Relaxed point defects in Cs2W2O7 (P21/c)

Each is one defect in a periodic cell, named by the atoms that it adds and removes. Nearby atoms may have rearranged, and its site needn't be the most stable one. Unless it was free, the lattice is the bulk crystal's, which may come from another functional.

F in place of one O atom (Cs16FO55W16, charge +1), loosely relaxed in r2SCAN:
88
Lattice="8.0218 0 6.0757 8.112 0 -6.0767 0 15.2982 0" pbc="T T T"
O 8.157 8.742 -5.517
W 7.825 6.761 -4.802
O 8.124 12.738 -4.817
O 6.108 14.533 -4.389
O 10.142 14.535 -4.389
O 8.071 5.101 -4.259
W 8.365 14.432 -4.347
Cs 10.184 10.34 -4.124
Cs 6.131 10.351 -4.144
O 8.055 1.084 -3.578
O 8.073 7.669 -3.053
O 4.062 7.655 -3.044
O 4.091 14.21 -2.497
O 8.127 14.209 -2.494
O 12.161 14.211 -2.498
Cs 10.085 4.87 -1.965
Cs 5.984 4.932 -1.94
O 4.075 10.192 -1.803
F 8.086 10.203 -1.794
O 12.111 10.178 -1.8
O 6.037 0.761 -1.687
O 10.073 0.763 -1.685
W 3.78 0.86 -1.728
W 7.814 0.863 -1.726
W 11.85 0.859 -1.726
O 6.122 8.427 -1.378
O 10.058 8.415 -1.363
O 14.181 8.426 -1.355
O 4.023 2.553 -1.253
W 8.307 8.299 -1.287
O 2.063 8.415 -1.339
W 4.329 8.514 -1.318
W 12.408 8.502 -1.319
O 8.056 2.554 -1.248
O 12.094 2.551 -1.245
Cs 2.085 12.673 -1.095
Cs 6.108 12.691 -1.095
Cs 10.163 12.691 -1.093
Cs 14.19 12.687 -1.086
O 8.095 6.55 -0.572
O 12.03 6.578 -0.554
O 4.011 6.575 -0.546
O 4.033 -0.001 -0.001
O 8.066 0.003 0
O 0 15.288 0
O 12.101 15.292 -0.001
O 4.09 8.747 0.531
O 12.147 8.744 0.531
O 8.059 8.755 0.505
Cs 1.949 2.598 1.076
Cs 5.98 2.62 1.095
Cs 10.012 2.616 1.104
Cs 14.046 2.611 1.096
O 4.042 12.744 1.25
O 8.077 12.746 1.234
O 12.111 12.741 1.25
W 3.748 6.8 1.306
W 11.805 6.81 1.306
O 1.972 6.887 1.344
O 6.05 6.915 1.33
O 14.076 6.877 1.324
W 7.815 6.825 1.392
O 10.023 6.94 1.351
W 4.285 14.436 1.726
W 8.32 14.434 1.724
W 12.353 14.432 1.727
O 6.062 14.533 1.683
O 10.096 14.534 1.683
O 4.023 5.121 1.784
O 8.031 5.126 1.795
O 12.036 5.123 1.777
Cs 10.131 10.345 1.922
Cs 6.084 10.382 1.952
O 3.975 1.086 2.499
O 8.006 1.085 2.499
O 12.04 1.084 2.495
O 4.019 7.653 3.033
O 8.047 7.657 3.055
O 8.08 14.207 3.574
Cs 5.941 4.938 4.151
Cs 10.008 4.947 4.15
W 7.769 0.858 4.35
O 8.08 10.214 4.289
O 5.992 0.758 4.392
O 10.026 0.761 4.39
O 8.009 2.549 4.832
W 8.316 8.543 4.8
O 7.984 6.557 5.519

F in place of one O atom (Cs16FO55W16, charge -1), loosely relaxed in r2SCAN:
88
Lattice="8.0218 0 6.0757 8.112 0 -6.0767 0 15.2982 0" pbc="T T T"
O 8.145 8.747 -5.54
W 7.832 6.796 -4.763
O 8.097 12.717 -4.809
W 8.294 14.433 -4.376
O 6.088 14.493 -4.356
O 10.123 14.507 -4.352
O 8.072 5.11 -4.274
Cs 6.133 10.348 -4.14
Cs 10.166 10.361 -4.13
O 8.02 1.078 -3.61
O 8.083 7.658 -3.038
O 12.12 7.655 -3.038
O 4.067 14.245 -2.468
O 12.181 14.227 -2.481
O 8.124 14.256 -2.451
Cs 5.999 4.978 -1.928
Cs 10.034 4.97 -1.927
W 7.764 0.833 -1.751
O 4.059 10.201 -1.805
O 8.093 10.204 -1.796
O 12.138 10.203 -1.798
F 10.188 0.731 -1.707
O 5.974 0.821 -1.708
W 3.819 0.887 -1.734
W 12.277 0.864 -1.743
O 2.051 8.413 -1.354
O 6.08 8.413 -1.351
O 10.116 8.417 -1.352
O 14.151 8.408 -1.35
O 8.113 2.524 -1.306
O 4.006 2.592 -1.261
O 12.078 2.569 -1.277
W 4.303 8.517 -1.314
W 8.34 8.519 -1.313
W 12.375 8.517 -1.314
Cs 2.057 12.694 -1.112
Cs 6.09 12.69 -1.107
Cs 14.18 12.694 -1.09
Cs 10.147 12.774 -1.103
O 3.986 6.564 -0.54
O 8.026 6.566 -0.542
O 12.06 6.565 -0.539
O 3.969 0.006 -0.015
O 8.038 0.015 -0.037
O 12.158 -0.001 -0.01
O 0.029 15.286 0
O 4.062 8.747 0.539
O 8.096 8.746 0.54
O 12.131 8.746 0.539
Cs 10.033 2.53 1.013
Cs 6.009 2.611 1.089
Cs 14.06 2.639 1.107
Cs 1.97 2.595 1.154
O 3.987 12.713 1.229
O 8.02 12.745 1.229
W 3.748 6.797 1.313
W 7.784 6.794 1.311
W 11.816 6.795 1.313
O 6.007 6.896 1.349
O 14.077 6.898 1.348
O 12.071 12.733 1.266
O 1.972 6.901 1.357
O 10.04 6.896 1.352
W 4.179 14.423 1.694
W 12.294 14.443 1.724
O 6.002 14.511 1.656
W 8.233 14.452 1.718
O 10.046 14.519 1.677
O 3.992 5.11 1.799
O 8.026 5.105 1.788
O 12.065 5.11 1.798
Cs 6.087 10.362 1.93
Cs 10.115 10.371 1.91
O 8 1.08 2.428
O 12.023 1.079 2.443
O 4.004 1.087 2.462
O 8.038 7.648 3.039
O 12.075 7.652 3.038
O 8.05 14.229 3.586
Cs 9.988 4.938 4.122
Cs 5.957 4.982 4.134
O 9.988 0.836 4.335
W 7.996 0.903 4.349
O 8.053 10.199 4.272
O 6.03 0.826 4.355
O 7.998 2.609 4.837
W 8.297 8.514 4.761
O 7.988 6.561 5.538

F in place of one O atom (Cs16FO55W16, atomic moments summing to 0.9 μB), loosely relaxed in r2SCAN:
88
Lattice="8.0218 0 6.0757 8.112 0 -6.0767 0 15.2982 0" pbc="T T T"
O 8.119 15.27 -6.062
O 8.15 8.734 -5.536
W 7.836 6.785 -4.762
O 8.105 12.728 -4.794
W 8.343 14.429 -4.357
O 6.091 14.508 -4.352
O 10.139 14.513 -4.364
O 8.075 5.097 -4.276
Cs 6.139 10.286 -4.136
Cs 10.173 10.308 -4.127
O 8.031 1.073 -3.584
O 4.055 7.642 -3.037
O 8.085 7.647 -3.036
O 12.122 7.648 -3.037
O 4.067 14.225 -2.474
O 8.132 14.237 -2.459
O 12.177 14.2 -2.505
Cs 5.999 5.018 -1.932
Cs 10.034 5.01 -1.927
O 4.059 10.195 -1.8
O 8.097 10.198 -1.792
O 12.135 10.198 -1.791
F 10.205 0.709 -1.708
O 5.971 0.806 -1.687
W 7.749 0.825 -1.737
W 3.776 0.874 -1.728
W 12.249 0.861 -1.727
O 2.052 8.405 -1.355
O 6.081 8.407 -1.351
O 10.117 8.408 -1.352
O 8.115 2.5 -1.281
O 12.087 2.552 -1.253
O 14.152 8.404 -1.35
W 4.303 8.509 -1.312
W 8.341 8.51 -1.311
W 12.375 8.51 -1.311
O 3.981 2.564 -1.245
Cs 2.06 12.631 -1.11
Cs 6.105 12.619 -1.118
Cs 14.189 12.632 -1.079
Cs 10.159 12.696 -1.102
O 3.989 6.558 -0.538
O 8.026 6.56 -0.541
O 12.062 6.558 -0.539
O 3.973 0.008 -0.009
O 8.057 0.004 -0.029
O 12.125 15.284 0.003
O 4.065 8.737 0.54
O 8.099 8.735 0.541
O 12.133 8.734 0.542
Cs 10.028 2.589 1.036
Cs 6.005 2.663 1.092
Cs 14.066 2.678 1.125
Cs 1.969 2.645 1.173
O 4.025 12.727 1.213
O 8.044 12.753 1.222
W 3.753 6.787 1.315
W 7.787 6.784 1.312
W 11.82 6.784 1.313
O 12.085 12.734 1.267
O 1.977 6.887 1.359
O 6.01 6.886 1.352
O 10.043 6.885 1.353
O 14.08 6.886 1.351
O 6.028 14.534 1.648
W 4.238 14.418 1.703
W 8.277 14.442 1.722
W 12.325 14.427 1.737
O 10.065 14.532 1.689
O 3.998 5.099 1.799
O 8.029 5.094 1.786
O 12.067 5.096 1.793
Cs 6.093 10.308 1.938
Cs 10.122 10.312 1.921
O 4.012 1.087 2.487
O 7.997 1.086 2.462
O 12.025 1.086 2.486
O 8.04 7.641 3.04
O 8.046 14.208 3.573
Cs 5.959 5.016 4.135
Cs 9.988 4.98 4.127
O 8.054 10.194 4.281
O 6.011 0.788 4.378
O 9.975 0.789 4.353
W 7.945 0.887 4.358
W 8.298 8.506 4.763
O 8.002 2.576 4.859
O 7.988 6.556 5.538

F in place of one O atom (Cs16FO55W16, charge +1), loosely relaxed in HSE06:
88
Lattice="8.0218 0 6.0757 8.112 0 -6.0767 0 15.2982 0" pbc="T T T"
O 8.16 8.741 -5.517
W 7.824 6.774 -4.803
O 8.121 12.756 -4.81
O 6.101 14.537 -4.392
O 10.136 14.54 -4.391
O 8.076 5.125 -4.257
W 8.369 14.443 -4.347
Cs 6.124 10.359 -4.152
Cs 10.194 10.347 -4.127
O 8.053 1.079 -3.577
O 8.071 7.676 -3.051
O 4.063 7.655 -3.043
O 4.092 14.214 -2.498
O 8.128 14.213 -2.495
O 12.163 14.214 -2.498
Cs 10.097 4.838 -1.964
Cs 5.969 4.914 -1.94
O 4.071 10.173 -1.797
F 8.073 10.193 -1.788
O 12.109 10.16 -1.793
W 3.777 0.849 -1.728
O 6.043 0.756 -1.684
O 10.079 0.758 -1.681
W 11.846 0.848 -1.726
W 7.81 0.851 -1.725
O 6.116 8.421 -1.382
O 10.047 8.41 -1.369
O 14.178 8.42 -1.359
O 4.026 2.532 -1.256
O 8.057 2.534 -1.254
W 8.307 8.293 -1.286
O 2.056 8.41 -1.344
W 4.332 8.503 -1.318
W 12.414 8.493 -1.319
O 12.102 2.529 -1.248
Cs 2.086 12.679 -1.091
Cs 6.105 12.703 -1.088
Cs 10.168 12.698 -1.088
Cs 14.189 12.692 -1.085
O 8.095 6.552 -0.578
O 12.028 6.584 -0.554
O 4.008 6.578 -0.545
O 4.032 0 0
O 8.066 0.003 0.001
O 0 15.289 0
O 12.101 15.292 -0.001
O 4.093 8.743 0.53
O 12.149 8.74 0.528
O 8.058 8.753 0.503
Cs 1.948 2.593 1.077
Cs 5.979 2.614 1.093
Cs 10.012 2.61 1.099
Cs 14.046 2.606 1.095
O 8.074 12.764 1.241
W 3.745 6.813 1.306
W 11.802 6.821 1.306
O 6.06 6.919 1.332
O 14.084 6.881 1.329
O 4.037 12.764 1.254
O 12.107 12.76 1.255
W 7.815 6.84 1.389
O 1.978 6.893 1.351
O 10.03 6.95 1.353
W 4.289 14.446 1.726
W 8.323 14.444 1.724
W 12.356 14.444 1.727
O 6.056 14.538 1.68
O 10.09 14.539 1.681
O 4.026 5.141 1.778
O 8.04 5.147 1.783
O 12.038 5.142 1.769
Cs 10.136 10.354 1.917
Cs 6.08 10.392 1.951
O 3.973 1.082 2.5
O 8.005 1.081 2.5
O 12.038 1.08 2.497
O 4.021 7.653 3.033
O 8.048 7.655 3.054
O 8.082 14.21 3.573
Cs 5.936 4.924 4.152
Cs 10.01 4.94 4.152
W 7.765 0.847 4.35
O 8.077 10.194 4.292
O 5.998 0.751 4.395
O 10.031 0.756 4.394
O 8.013 2.529 4.825
W 8.318 8.533 4.802
O 7.984 6.559 5.521

F in place of one O atom (Cs16FO55W16, atomic moments summing to 1 μB), loosely relaxed in HSE06:
88
Lattice="8.0218 0 6.0757 8.112 0 -6.0767 0 15.2982 0" pbc="T T T"
O 8.147 8.752 -5.538
W 7.811 6.783 -4.768
O 8.123 12.761 -4.819
O 6.102 14.539 -4.393
O 10.136 14.544 -4.393
O 8.061 5.084 -4.334
W 8.369 14.444 -4.35
Cs 6.147 10.292 -4.125
Cs 10.162 10.266 -4.102
O 8.051 1.082 -3.577
O 8.062 7.62 -3.112
O 4.088 7.653 -3.039
O 4.091 14.213 -2.499
O 8.129 14.213 -2.497
O 12.162 14.213 -2.5
Cs 6.013 4.993 -1.954
Cs 10.036 4.951 -1.99
O 4.079 10.185 -1.793
O 12.131 10.185 -1.795
F 8.06 10.282 -1.793
O 6.041 0.752 -1.684
O 10.077 0.758 -1.682
W 11.844 0.849 -1.726
W 3.775 0.85 -1.726
W 7.808 0.85 -1.726
O 2.07 8.423 -1.352
O 6.115 8.436 -1.363
O 14.154 8.411 -1.366
O 10.08 8.46 -1.391
O 4.03 2.531 -1.252
O 8.055 2.532 -1.251
W 8.336 8.338 -1.272
W 4.336 8.507 -1.318
W 12.392 8.503 -1.321
O 12.096 2.53 -1.249
Cs 2.086 12.63 -1.096
Cs 14.193 12.645 -1.09
Cs 6.113 12.662 -1.098
Cs 10.161 12.65 -1.097
O 12.011 6.586 -0.559
O 4.021 6.575 -0.548
O 8.092 6.553 -0.526
O 4.032 0 0
O 8.067 0.002 -0.001
O 0 15.291 0
O 12.1 15.294 -0.001
O 4.091 8.737 0.533
O 12.148 8.743 0.528
O 8.063 8.703 0.596
Cs 1.94 2.638 1.078
Cs 5.982 2.664 1.105
Cs 10.009 2.659 1.104
Cs 14.047 2.65 1.098
O 4.035 12.766 1.248
O 8.077 12.767 1.238
O 12.106 12.764 1.249
W 3.758 6.796 1.307
W 11.822 6.808 1.308
O 1.995 6.884 1.332
O 14.059 6.865 1.3
W 7.782 6.823 1.389
O 6.016 6.88 1.365
O 10.06 6.935 1.388
W 4.29 14.446 1.724
W 8.325 14.445 1.723
W 12.357 14.444 1.725
O 6.057 14.537 1.68
O 10.092 14.542 1.679
O 4.007 5.114 1.781
O 8.065 5.12 1.776
O 12.047 5.119 1.768
Cs 6.09 10.335 1.949
Cs 10.12 10.285 1.926
O 3.973 1.084 2.499
O 8.004 1.081 2.499
O 12.038 1.082 2.497
O 4.007 7.654 3.031
O 8.044 7.627 3.073
O 8.084 14.209 3.573
Cs 9.994 5.003 4.143
Cs 5.955 5.007 4.163
W 7.763 0.846 4.35
O 8.057 10.182 4.273
O 5.996 0.748 4.394
O 10.03 0.756 4.394
O 8.009 2.527 4.824
W 8.324 8.513 4.792
O 8.004 6.587 5.515

F in place of one O atom (Cs16FO55W16, charge -1), loosely relaxed in HSE06:
88
Lattice="8.0218 0 6.0757 8.112 0 -6.0767 0 15.2982 0" pbc="T T T"
O 8.182 8.715 -5.503
W 7.881 6.776 -4.806
O 8.119 12.764 -4.828
W 8.369 14.444 -4.359
O 6.102 14.543 -4.402
O 10.136 14.544 -4.401
O 8.111 5.094 -4.288
Cs 6.129 10.206 -4.148
Cs 10.186 10.169 -4.105
O 8.051 1.084 -3.586
O 8.051 7.676 -3.085
O 4.088 14.211 -2.51
O 8.126 14.21 -2.506
O 12.162 14.213 -2.508
Cs 5.977 5.049 -1.973
Cs 10.093 5.011 -2.008
O 4.058 10.226 -1.815
O 12.078 10.208 -1.766
F 8.038 10.267 -1.762
O 6.039 0.749 -1.693
W 3.776 0.849 -1.735
O 10.076 0.758 -1.693
W 7.806 0.851 -1.733
W 11.844 0.85 -1.735
O 6.094 8.465 -1.368
O 9.979 8.478 -1.378
O 4.03 2.527 -1.256
O 8.053 2.53 -1.26
O 12.099 2.528 -1.258
W 8.191 8.307 -1.293
O 2.065 8.475 -1.33
W 4.241 8.525 -1.339
W 12.338 8.505 -1.325
O 14.132 8.455 -1.321
Cs 2.084 12.574 -1.104
Cs 6.096 12.608 -1.11
Cs 10.162 12.603 -1.117
Cs 14.185 12.595 -1.108
O 4.013 6.595 -0.591
O 8.056 6.56 -0.613
O 11.983 6.616 -0.605
O 8.067 0.005 -0.009
O 12.1 -0.001 -0.01
O 4.032 15.297 -0.009
O 4.117 8.73 0.555
O 8.074 8.708 0.553
O 12.133 8.725 0.557
Cs 1.953 2.686 1.082
Cs 5.988 2.719 1.107
Cs 10.014 2.705 1.093
Cs 14.048 2.698 1.089
O 4.038 12.769 1.24
O 8.075 12.771 1.224
O 12.108 12.769 1.235
W 3.857 6.803 1.293
W 11.857 6.806 1.305
O 14.102 6.83 1.275
O 2.045 6.852 1.324
O 6.061 6.866 1.334
O 10.037 6.885 1.347
W 7.891 6.806 1.384
O 12.069 5.097 1.738
W 4.292 14.447 1.715
W 8.326 14.445 1.713
W 12.356 14.446 1.714
O 6.059 14.541 1.671
O 10.093 14.543 1.668
O 4.069 5.1 1.761
O 8.075 5.087 1.772
Cs 10.116 10.226 1.91
Cs 6.077 10.233 1.95
O 3.974 1.086 2.49
O 8.007 1.084 2.492
O 12.038 1.086 2.489
O 4.02 7.677 3.032
O 12.085 7.653 3.02
O 8.054 7.652 3.072
O 8.085 14.207 3.564
Cs 5.944 5.1 4.139
Cs 10.023 5.066 4.133
W 7.764 0.846 4.342
O 8.036 10.219 4.29
O 5.997 0.747 4.385
O 10.03 0.756 4.387
O 8.011 2.524 4.824
W 8.274 8.531 4.771
O 8.004 6.578 5.484
O 8.021 15.291 6.067
